Relaxed surfaces of MoN5MgV2Sc (P63mc)

Miller indices refer to the conventional cell with roughly a = 3.0 Å, c = 24.8 Å. A slab's termination, or an adsorbate's site, needn't be the most stable one. Unless it was free, the lattice is the bulk crystal's, which may come from another functional.

A (0001) slab (4 Mg, 4 Mo, 20 N, 4 Sc and 8 V atoms), relaxed in PBEsol with the first 26 atoms held:
40
Lattice="2.9378 0 0 0 5.0885 0 0 0 39.9862" pbc="T T F"
V 0 1.696 12.116
V 1.469 4.24 12.116
N 1.469 0.848 13.316
N 0 3.392 13.316
Sc 0 0 14.571
Sc 1.469 2.544 14.571
N 0 1.696 16.037
N 1.469 4.24 16.037
Mo 1.469 0.848 17.304
Mo 0 3.392 17.304
N 0 1.696 18.571
N 1.469 4.24 18.571
Mg 0 0 19.993
Mg 1.469 2.544 19.993
N 1.469 0.848 21.267
N 0 3.392 21.267
V 0 1.696 22.434
V 1.469 4.24 22.434
N 0 0 23.552
N 1.469 2.544 23.552
V 1.469 0.848 24.66
V 0 3.392 24.66
N 0 1.696 25.859
N 1.469 4.24 25.859
Sc 0 0 27.114
Sc 1.469 2.544 27.114
Mg 0 0.017 7.554
N 1.469 4.208 8.7
N 0 1.645 8.785
V 0 3.217 9.621
V 1.469 0.843 10.013
N 1.469 2.575 10.964
N 0 5.03 11.006
N 1.469 0.833 28.521
N 0 3.41 28.55
Mo 0 1.686 29.779
Mo 1.469 4.258 29.853
N 1.469 0.873 31.016
N 0 3.356 31.077
Mg 1.469 2.499 32.29

A (0001) slab (2 Mg, 2 Mo, 10 N, 2 Sc and 4 V atoms), relaxed in PBEsol with the first 12 atoms held:
20
Lattice="2.9378 0 0 -1.4689 2.5442 0 0 0 38.5637" pbc="T T F"
V 0 1.696 12.116
N 1.469 0.848 13.316
Sc 0 0 14.571
N 0 1.696 16.037
Mo 1.469 0.848 17.304
N 0 1.696 18.571
Mg 0 0 19.993
N 1.469 0.848 21.267
V 0 1.696 22.434
N 0 0 23.552
V 1.469 0.848 24.66
N 0 1.696 25.859
Mg 0 0 7.434
N 0 1.696 8.707
V 1.469 0.848 9.876
N 0 0 10.999
Sc 0 0 27.177
N 1.469 0.848 28.522
Mo 0 1.696 29.861
N 1.469 0.848 30.953

A (10-13) slab (10 Mg, 10 Mo, 50 N, 10 Sc and 20 V atoms), relaxed in PBEsol with the first 58 atoms held:
100
Lattice="2.9378 0 0 1.4689 26.2216 0 0 0 30.3947" pbc="T T F"
N 1.469 1.052 11.912
Sc 1.469 7.139 11.991
N 1.469 18.926 12.032
N 2.938 21.776 12.013
N 2.938 16.472 12.172
N 2.938 11.212 12.344
N 1.469 14.039 12.318
N 2.938 5.692 12.438
Mg 1.469 25.808 12.353
N 2.938 24.2 12.75
V 1.469 4.297 12.9
Sc 2.938 19.879 13.209
Mo 1.469 22.741 13.193
V 1.469 17.285 13.305
N 2.938 2.991 13.389
V 2.938 14.909 13.469
Mo 2.938 9.507 13.598
Mg 1.469 12.326 13.57
V 1.469 1.675 13.875
N 1.469 8.048 14.041
N 2.938 0.311 14.346
Sc 2.938 6.398 14.426
N 1.469 21.036 14.447
N 2.938 18.186 14.466
N 1.469 15.731 14.606
N 1.469 10.472 14.779
N 2.938 13.299 14.752
Mg 2.938 25.067 14.787
N 1.469 4.951 14.872
N 1.469 23.459 15.184
V 2.938 3.557 15.334
Sc 1.469 19.139 15.643
Mo 2.938 22.001 15.627
V 2.938 16.544 15.74
N 1.469 2.25 15.823
V 1.469 14.168 15.903
Mo 1.469 8.766 16.033
Mg 2.938 11.586 16.004
V 2.938 0.934 16.309
N 2.938 7.308 16.475
N 2.938 25.792 16.781
Sc 1.469 5.658 16.86
N 1.469 17.445 16.9
N 2.938 20.295 16.881
N 2.938 14.991 17.04
N 2.938 9.731 17.213
N 1.469 12.558 17.186
Mg 1.469 24.326 17.221
N 2.938 4.211 17.306
N 2.938 22.719 17.618
V 1.469 2.816 17.768
Sc 2.938 18.398 18.077
Mo 1.469 21.26 18.061
V 1.469 15.803 18.174
N 2.938 1.51 18.257
V 2.938 13.428 18.337
Mg 1.469 10.845 18.438
Mo 2.938 8.026 18.467
N 1.469 15.669 7.774
Mg 1.469 13.685 8.582
V 2.938 16.208 8.713
Mo 2.938 10.924 8.886
N 1.469 9.481 9.13
Sc 2.938 7.925 9.502
N 1.469 17.332 9.769
N 2.938 14.724 9.892
N 1.469 6.377 9.969
N 1.469 11.912 10.008
V 2.938 5.022 10.661
N 1.469 3.644 10.858
V 1.469 15.666 11.046
V 2.938 17.922 10.995
Mg 2.938 13.016 11.131
Mo 1.469 10.199 11.189
V 2.938 2.451 11.599
N 2.938 8.735 11.576
V 1.469 0.199 18.781
N 1.469 6.435 18.899
N 1.469 25.036 19.19
N 2.938 16.706 19.321
N 1.469 19.542 19.281
Sc 2.938 4.907 19.387
N 1.469 8.977 19.381
N 1.469 14.102 19.548
Mg 2.938 23.51 19.633
N 1.469 3.406 19.831
N 1.469 21.974 20.038
V 2.938 1.942 20.084
V 2.938 15.159 20.421
Mo 2.938 20.515 20.452
Sc 1.469 17.723 20.553
N 1.469 0.775 20.818
V 1.469 25.622 20.975
N 2.938 24.367 21.604
N 2.938 18.732 21.719
N 1.469 15.914 21.78
Mg 1.469 22.835 22.088
N 2.938 21.205 22.452
Mo 1.469 19.73 22.733
Sc 2.938 16.851 22.925

A (10-17) slab (10 Mg, 10 Mo, 50 N, 10 Sc and 20 V atoms), relaxed in PBEsol with the first 40 atoms held:
100
Lattice="2.9378 0 0 1.4689 30.7652 0 0 0 25.2027" pbc="T T F"
Sc 2.938 15.26 10.942
Mg 2.938 6.508 10.969
N 1.469 10.883 10.955
N 2.938 4.367 11.529
N 2.938 13.256 11.599
V 1.469 8.99 11.691
Mo 1.469 17.98 11.833
N 2.938 19.504 11.875
V 1.469 26.923 11.942
N 2.938 28.393 11.945
Mg 1.469 21.155 12.007
V 1.469 24.127 12.037
N 2.938 25.529 11.992
Sc 1.469 29.906 11.98
N 1.469 0.828 12.137
N 2.938 22.685 12.053
Mo 2.938 2.352 12.179
V 2.938 11.295 12.288
N 1.469 7.057 12.399
N 1.469 15.965 12.483
Mg 1.469 5.036 13.044
N 2.938 9.41 13.03
Sc 1.469 13.787 13.017
N 1.469 2.894 13.604
N 1.469 11.783 13.674
V 2.938 7.517 13.766
Mo 2.938 16.507 13.908
N 1.469 18.031 13.949
V 2.938 25.451 14.016
N 1.469 26.92 14.02
Mg 2.938 19.682 14.081
N 1.469 21.212 14.127
V 2.938 22.654 14.111
N 1.469 24.057 14.067
Sc 2.938 28.434 14.054
N 1.469 30.12 14.212
Mo 1.469 0.879 14.253
V 1.469 9.823 14.362
N 2.938 5.584 14.473
N 2.938 14.492 14.557
N 2.938 15.995 7.518
N 2.938 22.453 7.727
N 2.938 28.494 7.717
N 1.469 0.604 7.754
Sc 2.938 2.209 7.778
V 1.469 11.754 7.842
Mg 1.469 24.113 7.817
N 1.469 3.797 7.93
Mo 1.469 21.037 7.942
N 2.938 25.721 7.922
V 1.469 29.851 7.979
V 1.469 27.114 8.07
Mo 2.938 5.239 8.17
V 2.938 14.446 8.214
N 1.469 10.029 8.292
N 1.469 19.077 8.327
Sc 1.469 16.991 8.612
Mg 1.469 7.971 8.779
N 2.938 12.365 8.803
N 1.469 14.75 9.514
N 1.469 5.812 9.55
V 2.938 10.466 9.679
Mo 2.938 19.475 9.788
V 2.938 28.534 9.82
Sc 1.469 0.715 9.919
N 1.469 21.028 9.909
Mg 2.938 22.649 9.945
N 1.469 27.072 9.927
N 1.469 29.94 9.888
N 2.938 2.312 10.009
N 1.469 24.194 10
V 2.938 25.605 10.004
Mo 1.469 3.81 10.115
V 1.469 12.757 10.164
N 2.938 8.538 10.309
N 2.938 17.438 10.348
Mg 2.938 3.527 15.064
N 1.469 7.935 15.107
Sc 2.938 12.407 15.193
N 2.938 1.429 15.656
N 2.938 10.331 15.855
Mo 1.469 14.948 15.897
V 1.469 23.899 15.928
V 1.469 5.718 16.03
V 1.469 21.213 16.005
N 2.938 16.496 16.055
Mg 1.469 18.191 16.18
N 2.938 19.819 16.213
N 2.938 25.365 16.164
Sc 1.469 26.916 16.217
V 2.938 8.252 16.255
N 2.938 22.564 16.256
N 2.938 28.531 16.255
Mo 1.469 30.138 16.338
N 1.469 4.068 16.502
N 1.469 12.985 16.602
N 2.938 6.588 16.968
Mg 1.469 2.01 17.063
Sc 1.469 10.975 17.208
N 1.469 0.024 17.525

A (10-16) slab (10 Mg, 10 Mo, 50 N, 10 Sc and 20 V atoms), relaxed in PBEsol with the first 36 atoms held:
100
Lattice="2.9378 0 0 0 29.3657 0 0 0 25.632" pbc="T T F"
Mg 1.469 9.023 10.82
N 1.469 22.05 10.805
Mg 0 23.706 10.82
Mo 0 20.527 10.871
N 1.469 15.798 10.972
V 0 11.549 11.365
N 1.469 6.926 11.53
N 0 18.563 11.662
V 1.469 13.891 11.797
N 0 9.671 12.207
Sc 1.469 1.745 12.348
Mo 1.469 4.962 12.32
Sc 0 16.428 12.348
N 0 0.233 12.421
N 0 3.439 12.386
V 1.469 28.133 12.521
N 1.469 12.063 12.67
N 0 26.746 12.67
V 1.469 25.35 12.814
N 0 23.913 12.931
Mg 0 7.7 12.993
Mo 1.469 19.204 13.045
N 0 20.727 12.979
Mg 1.469 22.383 12.993
N 0 14.475 13.145
V 1.469 10.227 13.538
N 0 5.603 13.703
N 1.469 17.24 13.835
V 0 12.568 13.97
N 1.469 8.348 14.38
Sc 0 0.423 14.522
Mo 0 3.64 14.494
Sc 1.469 15.106 14.522
N 1.469 2.117 14.56
N 1.469 28.276 14.594
V 0 26.81 14.695
V 1.469 16.426 7.772
Sc 1.469 4.501 7.94
N 0 2.9 8.032
N 0 6.093 7.983
N 0 12.297 8.017
Sc 0 19.345 7.956
Mo 1.469 7.545 8.116
N 0 0.033 8.2
N 1.469 14.701 8.33
V 1.469 1.404 8.363
Mg 0 10.277 8.575
N 0 23.411 8.598
Mg 1.469 25.04 8.594
N 0 26.655 8.603
V 1.469 28.051 8.649
N 0 17.261 8.705
Mo 1.469 21.97 8.815
V 1.469 12.845 8.917
N 1.469 19.936 9.425
N 0 8.22 9.454
V 0 15.277 9.589
N 1.469 11.008 10.041
Sc 1.469 17.84 10.148
Sc 0 3.166 10.183
N 1.469 4.765 10.162
Mo 0 6.266 10.161
V 0 0.218 10.294
N 1.469 1.626 10.259
N 0 13.416 10.451
N 1.469 28.13 10.505
V 0 26.664 10.685
N 1.469 25.255 10.775
N 1.469 25.42 14.849
N 0 10.797 14.877
V 0 24.023 15.03
Mg 1.469 6.333 15.119
N 1.469 19.443 15.126
Mg 0 21.003 15.14
N 1.469 22.585 15.078
Mo 0 17.931 15.171
N 1.469 13.203 15.398
V 0 9.02 15.64
N 1.469 4.293 15.874
N 0 15.933 15.902
V 1.469 11.332 16.391
N 0 6.982 16.618
N 0 0.638 16.693
Mo 1.469 2.245 16.676
V 1.469 25.383 16.723
N 0 26.861 16.837
Sc 1.469 28.411 16.782
N 1.469 9.472 17.012
V 1.469 22.707 16.958
Sc 0 13.902 17.059
N 0 24.078 17.144
Mo 1.469 16.567 17.198
Mg 0 4.865 17.338
N 0 18.116 17.303
N 0 21.351 17.258
N 0 11.824 17.352
Mg 1.469 19.734 17.367
V 1.469 7.785 17.501
N 0 2.905 17.829
N 1.469 14.98 18.094

A (10-12) slab (10 Mg, 10 Mo, 50 N, 10 Sc and 20 V atoms), relaxed in PBEsol with the first 64 atoms held:
100
Lattice="2.9378 0 0 0 25.597 0 0 0 31.2762" pbc="T T F"
V 0 18.802 11.702
N 0 2.511 11.859
N 1.469 7.18 11.941
V 1.469 16.453 12.091
Mg 1.469 1.093 12.437
Mg 0 13.892 12.437
V 0 5.835 12.533
N 0 22.645 12.482
Mo 1.469 11.088 12.733
N 1.469 19.809 12.772
N 0 25.128 12.985
N 1.469 4.581 13.144
N 0 17.38 13.144
N 0 9.678 13.313
N 1.469 14.972 13.521
Mo 1.469 23.718 13.565
V 0 3.317 13.753
N 0 12.16 13.816
Sc 1.469 8.072 13.852
Sc 0 20.87 13.852
V 1.469 18.296 14.196
N 1.469 2.005 14.353
N 0 6.674 14.434
V 0 15.947 14.584
Mg 0 0.587 14.93
Mg 1.469 13.386 14.93
V 1.469 5.329 15.027
N 1.469 22.139 14.975
Mo 0 10.582 15.227
N 0 19.304 15.265
N 1.469 24.622 15.479
N 0 4.075 15.638
N 1.469 16.874 15.638
N 1.469 9.172 15.806
N 0 14.466 16.015
Mo 0 23.212 16.058
V 1.469 2.811 16.247
Sc 0 7.566 16.346
N 1.469 11.655 16.31
Sc 1.469 20.364 16.346
V 0 17.791 16.689
N 0 1.499 16.846
N 1.469 6.168 16.928
V 1.469 15.441 17.078
Mg 1.469 0.082 17.424
Mg 0 12.88 17.424
V 0 4.824 17.52
N 0 21.633 17.469
Mo 1.469 10.076 17.72
N 1.469 18.798 17.759
N 0 24.116 17.972
N 1.469 3.57 18.131
N 0 16.368 18.131
N 0 8.666 18.3
N 1.469 13.96 18.508
Mo 1.469 22.706 18.552
V 0 2.306 18.74
Sc 1.469 7.06 18.839
N 0 11.149 18.803
Sc 0 19.859 18.839
V 1.469 17.285 19.183
N 1.469 0.993 19.339
N 0 5.662 19.421
V 0 14.935 19.571
Mg 0 14.96 7.608
Mo 1.469 12.094 7.912
N 0 10.675 8.281
N 1.469 16.052 8.661
Sc 1.469 9.148 8.786
N 0 13.177 8.947
N 0 7.66 9.414
V 0 16.87 9.81
Mg 1.469 14.327 9.985
V 1.469 6.364 10.237
Mo 0 11.566 10.271
N 0 5.007 10.561
N 1.469 18.023 10.566
N 1.469 10.146 10.778
N 0 15.464 11.075
Sc 0 8.641 11.344
V 1.469 3.882 11.411
N 1.469 12.655 11.356
V 1.469 4.199 19.881
N 1.469 21.119 19.932
Mg 0 25.109 19.909
N 0 18.302 20.238
N 1.469 23.617 20.45
N 0 3.118 20.725
N 1.469 15.737 20.714
V 1.469 1.764 21.04
Mo 0 22.204 21.003
Sc 1.469 19.434 21.369
V 0 16.874 21.484
N 0 0.572 21.788
N 0 20.553 22.436
Mg 1.469 24.682 22.412
N 1.469 17.749 22.765
N 0 23.087 22.925
Mo 1.469 21.647 23.348
Sc 0 18.791 23.814

A (1 1 -2 10) slab (18 Mg, 18 Mo, 90 N, 18 Sc and 36 V atoms), relaxed in PBEsol with the first 70 atoms held:
180
Lattice="5.0885 0 0 0 29.0703 0 0 0 27.4683" pbc="T T F"
V 0.848 4.099 11.699
Sc 0 6.959 11.672
V 1.696 18.634 11.699
Sc 2.544 21.494 11.672
V 1.696 1.436 11.842
Mo 4.24 10.06 11.785
V 0.848 15.971 11.842
Mo 3.392 24.595 11.785
Mg 0 13.123 11.876
Mg 2.544 27.658 11.876
N 4.24 5.134 12.305
N 3.392 19.669 12.305
N 0 2.401 12.407
N 3.392 8.224 12.413
N 0.848 11.153 12.425
N 2.544 16.936 12.407
N 4.24 22.76 12.413
N 1.696 25.688 12.425
N 1.696 14.222 12.52
N 0.848 28.757 12.52
Sc 2.544 6.217 12.939
Sc 0 20.752 12.939
V 3.392 3.357 12.967
V 4.24 17.892 12.967
V 4.24 0.694 13.11
Mo 1.696 9.318 13.053
Mg 2.544 12.38 13.144
V 3.392 15.229 13.11
Mo 0.848 23.853 13.053
Mg 0 26.916 13.144
N 1.696 4.392 13.573
N 0.848 18.927 13.573
N 2.544 1.659 13.675
N 0.848 7.482 13.68
N 3.392 10.411 13.693
N 0 16.194 13.675
N 1.696 22.017 13.68
N 4.24 24.946 13.693
N 4.24 13.48 13.788
N 3.392 28.015 13.788
V 0.848 2.614 14.234
Sc 0 5.474 14.207
V 1.696 17.15 14.234
Sc 2.544 20.01 14.207
Mo 4.24 8.575 14.32
Mo 3.392 23.11 14.32
Mg 0 11.638 14.412
V 0.848 14.487 14.378
Mg 2.544 26.173 14.412
V 1.696 29.022 14.378
N 4.24 3.65 14.841
N 3.392 18.185 14.841
N 0 0.916 14.942
N 3.392 6.74 14.948
N 2.544 15.452 14.942
N 4.24 21.275 14.948
N 0.848 9.668 14.96
N 1.696 24.204 14.96
N 1.696 12.738 15.056
N 0.848 27.273 15.056
V 3.392 1.872 15.502
Sc 2.544 4.732 15.474
V 4.24 16.407 15.502
Sc 0 19.267 15.474
Mo 1.696 7.833 15.588
V 3.392 13.745 15.645
Mo 0.848 22.368 15.588
V 4.24 28.28 15.645
Mg 2.544 10.896 15.679
Mg 0 25.431 15.679
N 0.385 2.576 7.489
N 2.159 17.111 7.489
Mg 4.723 0.684 8.055
Mg 2.91 15.219 8.055
V 3.919 3.418 8.37
V 3.714 17.953 8.37
N 1.528 7.295 8.548
N 1.016 21.83 8.548
N 2.434 4.51 8.639
N 3.633 13.306 8.574
N 0.11 19.045 8.639
N 4 27.841 8.574
N 3.125 1.826 8.76
N 4.507 16.361 8.76
V 1.337 2.784 8.906
V 1.207 17.319 8.906
Sc 0.013 8.566 9.053
Sc 2.531 23.102 9.053
V 1.085 5.755 9.244
V 1.46 20.29 9.244
Mo 4.274 11.764 9.436
Mg 0.12 14.52 9.411
Mo 3.359 26.299 9.436
Mg 2.424 29.056 9.411
N 5.068 3.923 9.814
N 4.327 6.72 9.754
N 3.407 9.827 9.79
N 2.565 18.458 9.814
N 3.305 21.255 9.754
N 4.226 24.362 9.79
N 0.724 1.11 9.915
N 1.821 15.645 9.915
N 0.862 12.551 9.981
N 1.682 27.086 9.981
Sc 2.613 7.857 10.269
Sc 5.02 22.392 10.269
V 3.337 4.787 10.469
V 4.296 19.322 10.469
V 4.18 2.176 10.582
Mo 1.683 10.797 10.584
Mg 2.571 13.797 10.573
V 3.453 16.711 10.582
Mo 0.861 25.333 10.584
Mg 5.061 28.332 10.573
N 1.743 5.93 11.013
N 0.801 20.466 11.013
N 2.491 3.13 11.125
N 0.833 8.955 11.072
N 0.053 17.665 11.125
N 1.711 23.49 11.072
N 3.405 11.924 11.233
N 4.227 26.459 11.233
N 3.359 0.425 11.29
N 4.274 14.96 11.29
N 0.851 5.981 16.149
N 1.693 20.516 16.149
N 2.549 0.146 16.206
N 1.739 2.913 16.156
N 3.407 8.941 16.244
N 5.083 14.681 16.206
N 0.805 17.448 16.156
N 4.225 23.476 16.244
N 4.316 11.959 16.328
N 3.316 26.494 16.328
V 0.937 1.2 16.698
V 1.607 15.735 16.698
Sc 0.015 3.993 16.792
Mo 4.262 7.097 16.825
Sc 2.529 18.528 16.792
Mo 3.371 21.632 16.825
Mg 0.08 10.06 16.967
V 0.971 12.825 16.997
Mg 2.464 24.595 16.967
V 1.574 27.36 16.997
N 3.41 5.204 17.38
N 4.223 19.739 17.38
N 4.274 2.175 17.501
N 0.85 8.166 17.495
N 3.358 16.71 17.501
N 1.694 22.701 17.495
N 1.818 11.228 17.645
N 2.536 14.027 17.561
N 0.726 25.763 17.645
N 0.008 28.562 17.561
V 3.32 0.425 17.907
V 3.491 12.39 17.915
V 4.313 14.96 17.907
V 4.142 26.925 17.915
Mo 1.71 6.309 17.993
Mo 0.834 20.844 17.993
Sc 2.558 3.294 18.226
Mg 2.506 9.232 18.237
Sc 5.075 17.829 18.226
Mg 0.039 23.767 18.237
N 0.837 4.506 18.731
N 3.337 7.358 18.733
N 1.707 19.042 18.731
N 4.295 21.893 18.733
N 1.759 1.441 18.811
N 4.964 13.178 18.754
N 0.785 15.976 18.811
N 2.669 27.714 18.754
V 1.373 14.252 18.993
V 1.171 28.787 18.993
Mo 4.219 5.498 19.16
Mo 3.414 20.033 19.16
Sc 0.039 2.68 19.471
Sc 2.505 17.215 19.471
N 3.63 3.977 20.053
N 4.002 18.512 20.053

A (10-17) slab (20 Mg, 20 Mo, 100 N, 20 Sc and 40 V atoms), relaxed in PBEsol with the first 78 atoms held:
200
Lattice="5.8756 0 0 1.4689 30.7652 0 0 0 25.9182" pbc="T T F"
Mo 1.469 20.926 11.034
Mo 4.407 20.926 11.034
N 1.469 0.573 11.145
N 4.407 0.573 11.145
N 2.938 22.449 11.075
N 5.876 22.449 11.075
V 1.469 29.869 11.142
V 4.407 29.869 11.142
Sc 2.938 2.087 11.18
Sc 5.876 2.087 11.18
Mg 1.469 24.1 11.207
Mg 4.407 24.1 11.207
V 1.469 27.073 11.237
V 4.407 27.073 11.237
N 2.938 28.475 11.193
N 5.876 28.475 11.193
N 1.469 3.774 11.338
N 4.407 3.774 11.338
N 2.938 25.63 11.253
N 5.876 25.63 11.253
Mo 2.938 5.298 11.379
Mo 5.876 5.298 11.379
V 2.938 14.241 11.488
V 5.876 14.241 11.488
N 1.469 10.002 11.599
N 4.407 10.002 11.599
N 1.469 18.911 11.683
N 4.407 18.911 11.683
Mg 1.469 7.981 12.244
Mg 4.407 7.981 12.244
N 2.938 12.356 12.23
N 5.876 12.356 12.23
Sc 1.469 16.733 12.217
Sc 4.407 16.733 12.217
N 1.469 5.839 12.804
N 4.407 5.839 12.804
N 1.469 14.728 12.874
N 4.407 14.728 12.874
V 2.938 10.463 12.966
V 5.876 10.463 12.966
Mo 2.938 19.453 13.108
Mo 5.876 19.453 13.108
N 1.469 20.977 13.15
N 4.407 20.977 13.15
V 2.938 28.396 13.217
V 5.876 28.396 13.217
N 1.469 29.865 13.22
N 4.407 29.865 13.22
Sc 1.469 0.614 13.255
Sc 4.407 0.614 13.255
Mg 2.938 22.627 13.282
Mg 5.876 22.627 13.282
N 1.469 24.157 13.328
N 4.407 24.157 13.328
V 2.938 25.6 13.312
V 5.876 25.6 13.312
N 1.469 27.002 13.268
N 4.407 27.002 13.268
N 2.938 2.301 13.412
N 5.876 2.301 13.412
Mo 1.469 3.825 13.454
Mo 4.407 3.825 13.454
V 1.469 12.768 13.563
V 4.407 12.768 13.563
N 2.938 8.529 13.674
N 5.876 8.529 13.674
N 2.938 17.438 13.758
N 5.876 17.438 13.758
Mg 2.938 6.508 14.319
Mg 5.876 6.508 14.319
N 1.469 10.883 14.305
N 4.407 10.883 14.305
Sc 2.938 15.26 14.292
Sc 5.876 15.26 14.292
N 2.938 4.367 14.879
N 5.876 4.367 14.879
N 2.938 13.256 14.949
N 5.876 13.256 14.949
N 1.656 12.806 7.692
N 1.474 21.935 7.743
Sc 1.479 19.996 8.11
Mg 1.542 10.762 8.174
N 5.88 15.154 8.266
N 4.417 8.424 8.669
N 1.488 8.635 8.722
V 6.245 13.422 8.762
N 4.412 17.536 8.822
N 1.448 17.737 8.772
N 4.408 23.896 8.941
N 2.94 2.062 9.026
N 5.875 2.056 9.046
Mo 2.903 22.484 9.034
Mo 5.918 22.492 9.032
N 1.469 29.95 9.013
N 4.407 29.93 8.977
Sc 1.468 3.71 9.106
Sc 4.41 3.707 9.103
V 2.876 13.119 9.11
N 1.469 24.015 9.128
Mg 2.935 25.552 9.085
Mg 5.878 25.551 9.084
V 4.364 0.544 9.244
V 1.513 0.551 9.244
N 2.924 5.288 9.187
N 5.892 5.288 9.185
N 1.469 27.191 9.19
N 4.406 27.156 9.183
V 2.962 28.587 9.323
V 5.85 28.572 9.329
Mo 4.409 6.84 9.42
Mo 1.475 6.919 9.406
V 4.566 15.924 9.382
V 1.301 16.03 9.373
N 5.93 11.452 9.53
N 5.884 20.46 9.547
N 3.01 11.374 9.615
N 2.93 20.436 9.559
Mg 5.835 9.357 10.03
Mg 3.001 9.35 10.083
N 4.435 13.779 10.091
Sc 2.965 18.321 10.059
Sc 5.83 18.407 10.073
N 1.503 13.881 10.158
V 4.609 11.854 10.745
N 2.921 16.197 10.708
N 2.934 7.298 10.833
N 5.887 7.3 10.83
N 5.878 16.276 10.784
V 1.479 11.905 11
V 1.49 8.974 15.049
V 4.395 9.067 14.971
Mo 1.481 17.988 15.162
Mo 4.39 17.991 15.162
N 2.936 19.508 15.216
N 5.872 19.504 15.226
V 1.537 26.936 15.234
Mg 1.464 21.074 15.307
Mg 4.404 21.092 15.322
N 5.897 25.549 15.344
V 4.363 26.905 15.259
N 5.881 28.346 15.348
N 1.464 0.789 15.411
N 4.409 0.791 15.412
N 2.929 22.664 15.373
N 5.875 22.671 15.368
V 1.457 24.081 15.44
V 4.414 24.147 15.395
N 2.921 25.497 15.355
N 2.942 28.374 15.364
Sc 1.468 29.892 15.415
Sc 4.409 29.901 15.436
Mo 2.937 2.32 15.475
Mo 5.872 2.335 15.508
V 2.907 11.309 15.625
N 1.474 15.951 15.74
N 4.401 15.954 15.742
N 1.481 7.003 15.754
V 5.974 11.362 15.771
N 4.437 6.988 15.908
Mg 1.47 4.847 16.339
Mg 4.358 4.911 16.373
N 2.953 9.334 16.364
N 5.869 9.465 16.39
Sc 1.458 13.843 16.484
Sc 4.412 13.831 16.464
N 1.458 2.804 16.91
N 4.408 2.818 16.91
V 5.943 7.682 16.885
Mo 5.873 16.571 17.036
N 4.425 11.833 17.135
Mo 2.934 16.427 17.113
N 1.468 11.817 17.16
V 2.896 22.634 17.247
V 5.902 22.678 17.246
V 2.862 25.341 17.225
V 5.93 25.347 17.21
V 2.696 7.09 17.285
N 1.498 17.991 17.283
N 4.369 17.992 17.285
Mo 1.472 0.691 17.396
Mo 4.402 0.692 17.397
V 4.326 10.002 17.382
Mg 2.937 19.661 17.44
Mg 5.864 19.68 17.434
N 4.401 26.779 17.43
V 1.559 9.772 17.522
N 1.468 21.251 17.456
N 4.393 21.286 17.46
N 4.398 24.023 17.493
N 1.473 26.796 17.49
Sc 5.87 28.344 17.531
N 1.465 23.988 17.561
Sc 2.946 28.362 17.558
N 1.468 30 17.659
N 4.409 29.958 17.67
N 2.878 5.431 17.821
N 2.943 14.384 17.882
N 1.422 8.044 18.249
Mg 2.924 3.336 18.256
Sc 2.92 12.416 18.477
